Relaxed structures: P4/nmm SrHBr(001) on Fm-3m SrS(100)

1 cell of SrHBr(001) on 1 of SrS(100), with [010] along [011]; the film is strained by +1.1% and +1.1% in the plane and −1.2% along its normal. The learned potential PET-MAD placed the film on the substrate, for up to three pairs of terminations. DFT then relaxed up to 6 Å on each side of the interface, with the rest of the substrate held and the rest of the film rigid, and the same atoms of each slab alone.

The interface (6 Br, 6 H, 6 S and 12 Sr atoms), relaxed in r2SCAN+rVV10:
30
Lattice="4.2603 0 0 0 4.2603 0 0 0 50.4" pbc="T T F"
S 0.004 0.003 6.582
Sr 2.134 2.133 6.628
Sr 0.005 0.004 9.569
S 2.133 2.134 9.585
S 0 0 12.592
Sr 2.13 2.13 12.592
Sr 0 0 15.604
S 2.13 2.13 15.604
Sr 2.128 2.127 18.637
S 4.256 4.259 18.592
Sr 4.252 4.255 21.54
S 2.122 2.126 21.677
Br 4.251 4.258 24.598
Sr 2.121 2.13 25.623
H 4.246 2.131 26.957
H 2.119 4.255 26.96
Sr 4.248 4.253 28.283
Br 2.117 2.121 29.423
Br 4.249 4.252 31.607
Sr 2.119 2.122 32.748
H 4.251 2.12 34.093
H 2.115 4.254 34.094
Sr 4.247 4.251 35.439
Br 2.117 2.121 36.58
Br 4.249 4.252 38.763
Sr 2.111 2.124 39.918
H 4.245 2.122 41.249
H 2.116 4.258 41.249
Sr 4.248 4.255 42.565
Br 2.116 2.126 43.818

The strained slab of P4/nmm SrHBr(001) alone (6 Br, 6 H and 6 Sr atoms), relaxed in r2SCAN+rVV10:
18
Lattice="4.2603 0 0 0 4.2603 0 0 0 33.6" pbc="T T F"
Br 4.255 4.252 7.082
Sr 2.117 2.127 8.329
H 4.247 2.124 9.645
H 2.12 4.253 9.645
Sr 4.251 4.252 10.97
Br 2.117 2.121 12.123
Br 4.249 4.252 14.306
Sr 2.119 2.122 15.447
H 4.251 2.12 16.792
H 2.115 4.254 16.794
Sr 4.247 4.251 18.138
Br 2.117 2.121 19.279
Br 4.249 4.252 21.462
Sr 2.111 2.124 22.618
H 4.245 2.122 23.948
H 2.116 4.258 23.948
Sr 4.248 4.255 25.265
Br 2.116 2.126 26.517
